Relaxed point defects in GdInO3 (P63cm)

Each is one defect in a periodic cell, named by the atoms that it adds and removes. Nearby atoms may have rearranged, and its site needn't be the most stable one. Unless it was free, the lattice is the bulk crystal's, which may come from another functional.

One interstitial H atom (Gd12HIn12O36, net moment 27.7 μB), relaxed in r2SCAN with the lattice free:
61
Lattice="-3.1772 -5.5115 0.0026 -6.3543 0 0.0053 0.0207 0 -24.884" pbc="T T T"
Gd -6.326 -3.673 -24.458
Gd -3.149 -1.836 -24.46
O -7.554 -5.51 -23.66
O -4.121 -3.82 -23.663
O -7.299 -1.689 -23.66
O -6.325 -3.674 -21.859
O -3.148 -1.835 -21.862
In -7.383 -5.51 -21.56
In -4.206 -3.672 -21.563
In -7.383 -1.837 -21.56
O -9.504 -5.51 -21.184
O -7.213 -5.51 -19.463
O -4.288 -3.512 -19.467
O -7.465 -1.997 -19.464
Gd -9.483 -5.51 -18.738
Gd -6.333 -3.66 -18.288
Gd -3.155 -1.849 -18.291
O -5.091 -5.51 -17.54
O -8.529 -3.821 -17.428
O -5.352 -1.688 -17.431
O -6.291 -3.698 -15.598
O -3.114 -1.811 -15.6
In -5.169 -5.51 -15.483
In -8.42 -3.659 -15.311
In -5.243 -1.851 -15.314
O -9.499 -5.51 -14.86
H -6.611 -5.51 -13.552
O -5.673 -5.51 -13.297
O -8.339 -3.537 -13.154
O -5.162 -1.972 -13.156
Gd -9.442 -5.51 -12.413
Gd -6.367 -3.57 -11.885
Gd -3.19 -1.939 -11.888
O -7.55 -5.51 -11.2
O -4.167 -3.879 -11.194
O -0.989 -1.631 -11.197
O -6.373 -3.646 -9.423
O -3.196 -1.864 -9.426
In -7.408 -5.51 -9.053
In -4.255 -3.691 -9.035
In -1.078 -1.819 -9.037
O -3.174 -5.51 -8.727
O -7.223 -5.51 -6.982
O -4.329 -3.522 -6.967
O -1.152 -1.988 -6.97
Gd -3.173 -5.51 -6.203
Gd -6.352 -3.674 -5.741
Gd -3.174 -1.836 -5.743
O -5.12 -5.51 -4.97
O -2.202 -3.825 -4.974
O -5.379 -1.685 -4.972
O -6.348 -3.673 -3.193
O -3.171 -1.837 -3.196
In -5.291 -5.51 -2.857
In -8.467 -3.672 -2.855
In -5.289 -1.837 -2.857
O -9.524 -5.51 -2.505
O -5.466 -5.51 -0.777
O -8.378 -3.52 -0.774
O -5.201 -1.99 -0.777
Gd -9.524 -5.51 -0.024
